Relaxed structures: amorphous Hf65La19Ti16 oxide

A learned potential made each cell by melting and quenching, and DFT then relaxed it at 0 K.

A cell of the glass, with its volume free (Hf22La6O63Ti5), relaxed in r2SCAN+rVV10:
96
Lattice="10.7161 0 0 0 10.7161 0 0 0 10.7161" pbc="T T T"
O 4.352 3.337 0.02
O 7.036 2.648 0.107
O 4.809 6.108 0.203
O 6.826 8.054 0.217
O 9.854 0.1 0.461
O 9.544 8.059 0.624
O 1.594 10.159 0.717
Hf 8.174 9.453 0.947
O 2.278 5.156 0.958
O 7.446 5.479 1.014
Hf 5.576 1.883 1.189
Ti 3.945 4.775 1.204
La 0.917 7.357 1.153
O 1.253 2.029 1.349
Ti 8.573 4.038 1.34
O 3.416 8.618 1.303
O 3.756 0.704 1.591
O 6.365 0.076 1.709
O 9.165 2.187 1.729
Hf 6.187 6.902 1.777
O 10.205 4.714 1.883
Hf 0.111 0.252 2.311
O 4.325 3.17 2.402
Ti 2.557 2.228 2.552
O 7.544 8.279 2.631
O 6.92 3.005 2.69
O 4.633 5.671 2.734
O 8.716 10.54 2.772
Hf 3.138 9.738 2.949
O 0.845 9.133 2.978
O 5.05 8.269 3.233
O 1.984 0.705 3.507
O 6.96 5.879 3.513
Hf 6.486 9.959 3.542
Hf 8.458 1.852 3.612
O 1.845 3.552 3.58
O 2.13 6.494 3.593
O 10.08 6.614 3.576
Hf 0.19 4.691 3.835
Hf 5.673 4.148 3.955
O 10.356 1.106 4.13
O 4.639 10.642 4.052
Hf 8.245 7.269 4.298
O 9.401 3.533 4.399
Hf 3.974 7.001 4.382
O 6.913 0.954 4.683
Hf 0.808 7.73 4.662
O 2.718 8.708 4.695
O 4.353 2.862 4.959
O 7.15 8.883 5.074
O 9.69 8.522 5.206
Ti 1.136 1.043 5.403
O 4.682 5.367 5.386
O 6.91 3.735 5.515
O 0.727 5.675 5.648
Hf 4.952 1.153 5.677
O 2.956 0.758 6.035
O 0.9 2.684 5.957
O 7.364 6.624 6.013
O 4.526 7.751 6.295
La 2.706 4.1 6.412
O 0.264 0.047 6.63
O 1.038 8.077 6.666
Hf 6.392 8.321 6.808
Hf 6.491 5.043 6.938
La 9.449 3.124 7.022
O 5.404 10.193 7.019
Hf 9.794 9.102 7.151
La 2.932 9.376 7.173
O 5.455 1.984 7.55
O 9.497 7.187 7.741
O 7.846 9.525 7.719
Hf 0.63 6.365 7.843
O 0.458 4.387 7.935
O 8.054 4.671 7.997
O 2.683 6.245 8.114
O 4.893 4.577 8.233
O 8.08 1.69 8.287
O 6.268 6.855 8.294
Hf 6.592 0.415 8.473
O 2.804 2.92 8.505
Ti 4.474 2.83 8.94
O 0.15 9.198 8.874
Hf 4.421 6.63 9.03
O 2.578 0.106 9.082
O 10.56 1.845 9.262
O 4.102 8.596 9.265
Hf 0.7 0.087 9.746
La 8.441 6.456 9.728
O 5.072 0.895 9.943
O 0.325 6.22 9.86
O 7.618 10.69 10.139
La 0.907 3.854 10.191
Hf 8.748 1.717 10.293
O 9.22 3.868 10.366
Hf 3.632 10.119 10.623

A cell of the glass, with its volume free (Hf22La8O66Ti5), relaxed in r2SCAN+rVV10:
101
Lattice="10.9669 0 0 0 10.9669 0 0 0 10.9669" pbc="T T T"
Ti 0.818 0.322 0
Hf 4.262 1.176 0.054
O 1.901 4.703 0.24
Ti 10.259 2.81 0.294
O 4.588 3.104 0.63
O 2.354 1.525 0.688
Hf 0.128 5.845 0.728
Hf 8.424 8.556 0.891
O 6.261 1.186 1.129
Hf 5.939 6.44 1.133
O 10.796 1.32 1.295
O 1.351 9.994 1.278
O 1.798 7.131 1.413
O 6.861 4.746 1.512
O 4.006 5.764 1.595
O 10.464 4.094 1.728
O 4.052 10.9 1.732
Hf 2.886 3.761 1.812
O 9.918 9.438 1.949
Hf 6.169 3.031 2.272
O 10.395 6.8 2.324
O 7.587 7.165 2.329
O 5.107 7.997 2.331
Hf 0.652 8.444 2.497
O 7.416 9.741 2.48
Hf 2.182 0.375 2.615
Hf 5.7 10.785 2.857
O 1.967 2.379 3.025
O 8.243 2.791 3.119
O 4.385 3.52 3.091
La 8.68 5.238 3.204
Hf 3.374 7.005 3.211
O 2.153 5.193 3.261
O 2.436 8.849 3.396
O 0.325 0.164 3.789
O 5.896 1.536 3.779
Hf 9.392 10.08 3.776
La 10.602 2.425 3.919
Hf 6.569 7.98 3.92
O 6.507 4.123 4.222
O 3.175 0.293 4.316
O 4.994 6.752 4.511
O 10.799 8.705 4.459
O 5.815 9.766 4.632
O 8.37 0.558 4.724
O 10.432 5.571 4.774
O 8.163 8.904 4.881
La 3.474 2.554 5.008
Ti 1.203 5.296 4.985
Hf 7.418 2.471 5.086
O 7.556 6.494 5.083
O 2.454 6.946 5.077
O 1.286 3.532 5.267
La 1.907 9.716 5.659
O 9.192 2.939 5.828
Hf 5.987 5.361 5.758
Ti 7.24 10.341 6.012
O 4.032 4.642 6.17
La 9.618 7.463 6.346
O 6.499 1.158 6.398
O 6.775 3.826 6.807
O 1.215 5.913 6.852
Hf 3.274 6.475 6.908
O 3.421 0.929 6.955
O 8.769 9.911 6.97
O 0.633 0.533 7.139
O 5.978 9.93 7.345
O 5.296 6.518 7.401
O 2.965 8.43 7.532
O 0.306 8.857 7.574
Hf 5.21 0.792 7.937
La 8.74 3.286 8.149
O 1.369 3.369 8.057
O 9.824 5.704 8.101
O 7.94 7.581 8.193
Hf 10.155 10.613 8.196
Hf 1.96 1.544 8.345
O 8.753 0.969 8.731
Hf 0.869 5.139 8.67
O 2.968 5.59 8.779
La 5.21 4.234 8.928
O 6.435 2.143 9.003
La 5.633 8.305 9.004
O 3.84 2.061 9.161
Hf 1.691 8.821 9.166
O 7.472 4.938 9.35
Ti 8.54 6.384 9.337
O 2.284 10.816 9.587
O 0.231 1.664 9.751
O 5.444 10.873 9.808
O 1.066 6.916 9.893
O 10.937 9.875 9.956
O 10.498 4.382 10.138
O 3.393 8.298 10.173
Hf 7.44 0.878 10.309
O 5.013 6.106 10.299
O 8.087 10.012 10.601
Hf 3.046 6.429 10.756
O 6.998 7.545 10.772
O 9.523 7.009 10.879
O 8.556 2.472 10.952
